Relaxed surfaces of PtBiBa2As2In2 (P3m1)

Miller indices refer to the conventional cell with roughly a = 4.5 Å, c = 13.9 Å. A slab's termination, or an adsorbate's site, needn't be the most stable one. Unless it was free, the lattice is the bulk crystal's, which may come from another functional.

A (10-11) slab (6 As, 6 Ba, 3 Bi, 6 In and 3 Pt atoms), relaxed in r2SCAN+rVV10 with the first 10 atoms held:
24
Lattice="4.4885 0 0 2.2443 14.7011 0 0 0 27.3718" pbc="T T F"
Ba 2.244 1.415 11.649
In 4.489 7.502 11.974
Pt 2.244 13.616 12.307
Bi 4.489 12.827 13.434
As 4.489 3.115 13.459
Ba 2.244 10.156 14.045
As 4.489 7.853 14.757
In 2.244 3.782 14.985
Ba 4.489 0.387 15.398
In 2.244 6.474 15.723
Ba 4.489 2.568 8.177
Pt 2.244 0.253 8.803
Bi 2.244 13.779 9.577
As 2.244 4.127 9.796
Ba 4.489 11.012 10.322
As 2.244 8.873 11.094
In 4.489 4.81 11.256
Pt 4.489 12.379 16.118
As 2.244 1.988 17.138
Bi 2.244 12.23 17.552
Ba 4.489 9.508 17.668
In 4.489 3.213 17.843
As 2.244 7.251 18.462
In 4.489 5.842 18.596

A (01-13) slab (16 As, 16 Ba, 8 Bi, 16 In and 8 Pt atoms), relaxed in r2SCAN+rVV10 with the first 28 atoms held:
64
Lattice="8.9771 0 0 -2.2443 18.3577 0 0 0 27.8085" pbc="T T F"
Pt 2.244 1.052 12.104
Pt 6.733 1.052 12.104
As 2.244 13.148 12.221
As 6.733 13.148 12.221
As 0 6.885 12.34
As 4.489 6.885 12.34
Ba 2.244 4.426 12.684
Ba 6.733 4.426 12.684
In 2.244 8.516 12.676
In 6.733 8.516 12.676
Ba 2.244 16.364 12.931
Ba 6.733 16.364 12.931
Bi 0 1.517 13.399
Bi 4.489 1.517 13.399
In 0 13.141 13.904
In 4.489 13.141 13.904
Pt 0 3.521 15.106
Pt 4.489 3.521 15.106
As 0 15.617 15.223
As 4.489 15.617 15.223
As 2.244 9.354 15.342
As 6.733 9.354 15.342
Ba 0 6.895 15.686
Ba 4.489 6.895 15.686
In 0 10.985 15.678
In 4.489 10.985 15.678
Ba 2.244 0.476 15.933
Ba 6.733 0.476 15.933
In -0.001 8.518 9.189
As 2.289 4.511 9.292
As 6.681 4.516 9.292
As 4.49 10.719 9.263
As 0.003 10.975 9.421
Ba 4.492 2.039 9.682
Ba -0.011 2.111 9.692
In -0.001 5.845 9.788
In 4.484 5.876 9.918
Ba 4.483 13.871 9.878
Ba 0.012 14.038 9.938
Pt 6.739 16.343 9.906
Pt 2.226 16.42 9.894
Bi 4.506 17.713 9.933
Bi -0.03 17.755 9.898
In 2.418 10.725 10.911
In 6.563 10.727 10.912
Bi 2.245 4.152 16.394
Bi 6.733 4.154 16.394
In 2.262 15.844 16.87
In 6.715 15.844 16.87
In 2.244 13.237 17.937
In 6.733 13.237 17.938
As 2.238 18.134 18.213
As 6.739 18.133 18.213
As 0 11.715 18.322
As 4.488 11.71 18.321
Pt 6.732 5.935 18.436
Pt 2.245 5.902 18.464
Ba 2.243 9.325 18.632
Ba 6.734 9.326 18.632
Ba -0.017 3.172 18.905
Ba 4.506 3.173 18.909
In 6.733 0.424 19.509
Bi -0.002 6.688 19.687
Bi 4.49 6.692 19.685

A (01-12) slab (12 As, 12 Ba, 6 Bi, 12 In and 6 Pt atoms), relaxed in r2SCAN+rVV10 with the first 18 atoms held:
48
Lattice="8.9771 0 0 0 16.1695 0 0 0 26.0252" pbc="T T F"
As 0 10.878 11.308
As 4.489 10.878 11.308
Pt 2.244 0.882 12.356
Pt 6.733 0.882 12.356
Ba 0 13.907 12.603
Ba 4.489 13.907 12.603
In 2.244 10.559 12.961
In 6.733 10.559 12.961
Ba 2.244 4.09 13.553
Ba 6.733 4.09 13.553
Bi 0 1.1 13.715
Bi 4.489 1.1 13.715
As 0 6.57 13.67
As 4.489 6.57 13.67
In 2.244 8.111 14.303
In 6.733 8.111 14.303
As 2.244 12.747 14.717
As 6.733 12.747 14.717
As 2.245 9.195 8.012
Ba 2.247 12.156 9.211
Ba 6.726 12.203 9.249
Pt 4.508 14.511 9.603
Pt 8.953 14.484 9.612
In 0.535 8.661 9.879
In 3.96 8.666 9.881
Bi 2.235 15.817 9.942
Bi 6.738 15.859 9.895
Ba 0.005 2.448 10.148
Ba 4.481 2.444 10.152
As 6.732 4.745 10.32
As 2.244 4.731 10.356
In 4.519 6.161 10.957
In 8.945 6.158 10.958
Pt 4.349 2.662 15.939
Pt 0.129 2.636 15.957
In 4.482 12.619 16.298
Ba 6.739 15.719 16.262
Ba 2.237 15.866 16.314
In 0.023 12.843 16.432
In 0 10.006 16.824
Ba 4.499 5.978 16.877
Ba 8.961 5.989 16.884
In 4.485 9.878 16.862
As 2.231 8.337 17.006
As 6.743 8.348 17.017
Bi 6.727 3.032 17.103
Bi 2.239 3.234 17.455
As 4.467 14.493 18.016

A (10-13) slab (16 As, 16 Ba, 8 Bi, 16 In and 8 Pt atoms), relaxed in r2SCAN+rVV10 with the first 28 atoms held:
64
Lattice="8.9771 0 0 2.2443 18.3577 0 0 0 27.8085" pbc="T T F"
As 4.489 16.188 12.239
As 8.977 16.188 12.239
As 4.489 4.094 12.357
As 8.977 4.094 12.357
Pt 2.244 10.355 12.474
Pt 6.733 10.355 12.474
Ba 2.244 6.487 12.648
Ba 6.733 6.487 12.648
In 2.244 2.441 12.676
In 6.733 2.441 12.676
Ba 4.489 12.906 12.895
Ba 8.977 12.906 12.895
Bi 4.489 9.175 13.181
Bi 8.977 9.175 13.181
In 2.244 16.173 13.904
In 6.733 16.173 13.904
As 2.244 13.719 15.241
As 6.733 13.719 15.241
As 2.244 1.624 15.36
As 6.733 1.624 15.36
Pt 4.489 7.886 15.477
Pt 8.977 7.886 15.477
Ba 4.489 4.018 15.651
Ba 8.977 4.018 15.651
In 2.244 18.329 15.678
In 6.733 18.329 15.678
Ba 2.244 10.437 15.897
Ba 6.733 10.437 15.897
In 8.983 2.507 9.236
As 4.491 0.295 9.268
As 2.282 6.558 9.309
As 6.687 6.55 9.306
As 8.979 0.046 9.414
Ba 8.963 8.946 9.645
Ba 4.491 9.053 9.656
In 8.975 5.193 9.797
Pt 4.471 12.914 9.781
Pt 8.979 13.075 9.808
In 4.483 5.192 9.949
Ba 6.725 15.489 9.897
Ba 2.266 15.341 9.966
Bi 2.191 11.652 10.054
Bi 6.769 11.69 10.077
In 2.418 0.24 10.914
In 6.565 0.235 10.915
Bi 2.245 6.691 16.296
Bi 6.732 6.678 16.286
In 4.504 13.496 16.868
In 8.962 13.496 16.868
In 4.488 16.097 17.963
In 8.977 16.097 17.964
As 4.476 11.228 18.225
As 8.99 11.227 18.224
As 2.244 17.641 18.327
As 6.733 17.644 18.326
Pt 2.246 5.138 18.498
Pt 6.73 5.103 18.473
Ba 2.244 1.656 18.653
Ba 6.732 1.659 18.653
Ba 8.954 7.848 18.901
Ba 4.51 7.853 18.901
In 6.733 10.6 19.481
Bi 4.488 4.31 19.675
Bi 8.977 4.307 19.665

A (10-12) slab (12 As, 12 Ba, 6 Bi, 12 In and 6 Pt atoms), relaxed in r2SCAN+rVV10 with the first 18 atoms held:
48
Lattice="8.9771 0 0 0 16.1695 0 0 0 26.0252" pbc="T T F"
As 0 1.587 11.308
As 4.489 1.587 11.308
Pt 2.244 12.068 12.623
Pt 6.733 12.068 12.623
Ba 0 14.653 12.562
Ba 4.489 14.653 12.562
In 2.244 1.881 12.947
In 6.733 1.881 12.947
Ba 2.244 8.3 13.512
Ba 6.733 8.3 13.512
Bi 0 11.039 13.536
Bi 4.489 11.039 13.536
As 0 5.894 13.67
As 4.489 5.894 13.67
In 2.244 4.329 14.29
In 6.733 4.329 14.29
As 2.244 15.887 14.717
As 6.733 15.887 14.717
As 2.244 3.31 8.033
Ba 2.248 0.335 9.213
Ba 6.727 0.287 9.239
Pt 4.511 14.124 9.505
Pt 8.957 14.165 9.504
In 0.539 3.815 9.914
In 3.957 3.808 9.914
Bi 6.747 12.831 10.012
Bi 2.233 12.858 10.018
Ba 0.011 10.041 10.068
Ba 4.48 10.052 10.076
As 2.247 7.784 10.323
As 6.733 7.764 10.286
In 4.519 6.334 10.941
In 8.947 6.338 10.942
Pt 4.48 9.839 15.993
Pt 0.009 9.911 16.023
Ba 2.23 12.711 16.135
Ba 6.742 12.736 16.129
In 4.492 15.974 16.274
In 0.004 15.751 16.398
In 8.973 2.413 16.842
In 4.492 2.548 16.871
Ba 8.975 6.45 16.891
Ba 4.491 6.468 16.882
As 2.231 4.085 16.991
As 6.746 4.087 17
Bi 2.242 9.238 17.279
Bi 6.736 9.258 17.258
As 4.479 14.031 17.905

A (01-11) slab (6 As, 6 Ba, 3 Bi, 6 In and 3 Pt atoms), relaxed in r2SCAN+rVV10 with the first 11 atoms held:
24
Lattice="4.4885 0 0 -2.2443 14.7011 0 0 0 27.3568" pbc="T T F"
Ba 2.244 12.212 11.649
In 0 6.18 11.959
Pt 2.244 0.628 12.138
As 0 10.594 13.436
Bi 0 0.524 13.51
Ba 2.244 3.471 14.045
As 0 5.856 14.735
In 2.244 9.9 14.97
Ba 0 13.24 15.398
In 2.244 7.208 15.708
Pt 0 1.656 15.887
Ba 0 11.193 8.144
Pt 2.244 13.448 8.886
Bi 0 14.699 9.471
As 2.244 9.592 9.742
Ba 0 2.676 10.365
As 2.244 4.852 11.088
In 0 8.877 11.212
As 2.244 11.711 17.132
Bi 2.244 1.506 17.374
Ba 0 4.315 17.66
In 0 10.504 17.867
As 2.244 6.522 18.466
In 0 7.912 18.679

A (10-10) slab (6 As, 6 Ba, 3 Bi, 6 In and 3 Pt atoms), relaxed in r2SCAN+rVV10 with the first 8 atoms held:
24
Lattice="4.4885 0 0 0 14.1779 0 0 0 28.7573" pbc="T T F"
In 2.244 5.697 13.083
In 2.244 8.489 13.083
Bi 2.244 14.011 13.083
Ba 0 2.533 14.379
Ba 0 11.597 14.379
Pt 2.244 0.296 15.674
As 2.244 4.651 15.674
As 2.244 9.564 15.674
Pt 2.244 0.835 8.135
Bi 0 13.927 8.934
Ba 2.244 2.635 10.571
Ba 2.244 11.474 10.554
Pt 0 14.132 11.616
As 0 4.609 11.924
As 0 9.593 11.891
In 0 5.716 16.838
In 0 8.53 16.879
Bi 0 0.08 17.157
Ba 2.244 11.811 18.07
Ba 2.244 2.571 18.156
As 0 9.885 19.396
As 0 4.508 19.455
In 2.244 5.876 19.79
In 2.244 8.587 19.957

A (11-23) slab (12 As, 12 Ba, 6 Bi, 12 In and 6 Pt atoms), relaxed in r2SCAN+rVV10 with the first 18 atoms held:
48
Lattice="7.7744 0 0 3.8872 15.6953 0 0 0 27.436" pbc="T T F"
Ba 3.887 14.133 11.427
In 1.296 4.781 11.955
As 2.591 0.351 12.335
Bi 5.183 10.731 12.296
As 6.479 5.751 12.415
Pt 10.366 11.149 12.494
In 5.183 1.296 12.784
Ba 3.887 7.588 13.288
Ba 7.774 13.17 13.454
In 5.183 3.818 13.982
Bi 9.07 9.768 14.323
As 2.591 4.788 14.443
As 10.366 15.083 14.363
Pt 6.479 10.186 14.522
In 1.296 0.333 14.811
Ba 7.774 6.625 15.315
Ba 3.887 12.207 15.481
In 1.296 2.855 16.009
Bi 5.206 12.441 7.88
As 2.245 2.516 8.441
As 7.016 6.721 8.359
Ba 4.581 8.898 8.526
In 1.26 5.056 8.779
Ba 7.428 15.213 9.251
In 4.631 3.009 9.544
Pt 3.735 11.435 9.9
In 5.349 5.566 10.05
Pt 6.458 11.576 10.075
Bi 8.997 12.21 10.237
As 6.315 1.085 10.303
As 2.82 6.619 10.309
In 1.067 2.168 10.897
Ba 8.075 8.719 10.997
Bi 4.922 8.895 16.285
As 6.45 14.115 16.332
As 6.434 3.817 16.457
Pt 2.211 8.814 16.804
In 9.089 14.844 16.819
In 4.713 1.873 17.383
Ba 3.872 5.807 17.408
Ba 7.792 11.051 17.577
Pt 6.456 8.066 18.287
As 2.557 2.983 18.388
As 10.352 13.063 18.365
In 5.231 13.419 18.735
Bi 8.982 7.722 19.121
Ba 7.793 4.491 19.247
Ba 3.864 10.023 19.386

A (0001) slab (4 As, 4 Ba, 2 Bi, 4 In and 2 Pt atoms), relaxed in r2SCAN+rVV10 with the first 4 atoms held:
16
Lattice="4.4885 0 0 0 7.7744 0 0 0 27.1858" pbc="T T F"
Bi 2.244 1.296 13.421
Bi 0 5.183 13.421
Pt 0 2.591 13.884
Pt 2.244 6.479 13.884
In 0 5.381 7.298
In 2.244 1.222 8.44
As 0 2.645 8.813
As 2.244 6.472 8.949
Ba 2.244 3.951 10.98
Ba 0 7.717 11.082
Ba 2.244 3.847 16.08
Ba 0 0.058 16.153
As 0 2.591 18.265
As 2.244 6.537 18.402
In 0 5.115 18.794
In 2.244 1.488 19.858

A (11-20) slab (10 As, 10 Ba, 5 Bi, 10 In and 5 Pt atoms), relaxed in r2SCAN+rVV10 with the first 8 atoms held:
40
Lattice="7.7744 0 0 0 14.1779 0 0 0 24.7771" pbc="T T F"
Pt 2.591 0.296 12.389
Ba 0 2.533 12.389
As 2.591 4.651 12.389
In 5.183 5.697 12.389
In 5.183 8.489 12.389
As 2.591 9.564 12.389
Ba 0 11.597 12.389
Bi 5.183 14.011 12.389
Bi 5.02 14.175 7.187
Ba 0.107 2.35 7.797
Ba 0.098 11.845 7.774
Pt 2.512 0.046 8.117
As 2.393 4.523 8.085
As 2.388 9.664 8.06
In 4.561 5.715 8.742
In 4.557 8.472 8.724
Pt 6.102 0.049 9.646
Ba 3.812 11.826 10.025
Ba 3.844 2.364 10.068
As 6.45 4.507 10.19
In 1.235 5.691 10.218
In 1.228 8.519 10.206
As 6.434 9.696 10.17
Bi 0.972 14.121 10.263
Bi 0.972 14.121 14.515
As 6.45 4.507 14.587
In 1.235 5.691 14.56
In 1.228 8.519 14.571
As 6.434 9.696 14.607
Ba 3.844 2.364 14.709
Ba 3.812 11.826 14.752
Pt 6.102 0.049 15.131
In 4.561 5.715 16.035
In 4.557 8.472 16.053
Pt 2.512 0.046 16.66
As 2.393 4.523 16.692
As 2.388 9.664 16.717
Ba 0.107 2.35 16.98
Ba 0.098 11.845 17.003
Bi 5.02 14.175 17.59

A (11-22) slab (10 As, 10 Ba, 5 Bi, 10 In and 5 Pt atoms), relaxed in r2SCAN+rVV10 with the first 15 atoms held:
40
Lattice="7.7744 0 0 0 14.8714 0 0 0 27.0941" pbc="T T F"
Pt 2.591 13.799 11.504
In 1.296 7.416 11.837
Ba 0 1.06 12.179
As 6.479 8.44 12.162
As 2.591 3.08 12.819
Ba 3.887 10.379 12.775
In 5.183 4.077 13.134
Bi 1.296 12.68 13.504
Pt 6.479 13.121 13.644
In 5.183 6.739 13.977
Ba 3.887 0.383 14.319
As 2.591 7.763 14.301
Ba 0 9.701 14.915
As 6.479 2.402 14.958
In 1.296 3.4 15.274
Ba 0.066 2.132 8.127
As 2.478 4.06 8.634
Bi 1.854 13.992 8.861
In 4.62 5.159 9.515
Pt 7.111 14.422 9.693
Ba 3.973 1.618 10.201
As 2.503 9.128 10.154
In 4.655 7.772 10.353
Ba 0.186 11.204 10.409
As 6.5 3.672 10.715
In 1.326 4.726 11.021
Bi 5.204 13.261 11.24
Bi 5.072 12.434 15.903
Pt 2.393 12.033 15.959
In 1.28 6.102 16.091
As 6.432 7.168 16.396
Ba 0.15 14.451 16.624
In 4.62 3.055 16.732
As 2.479 1.68 16.939
Ba 3.863 9.297 16.986
Pt 6.978 11.209 17.38
In 4.542 5.674 17.576
As 2.415 6.781 18.482
Bi 1.578 11.698 18.523
Ba 7.713 8.61 19.025
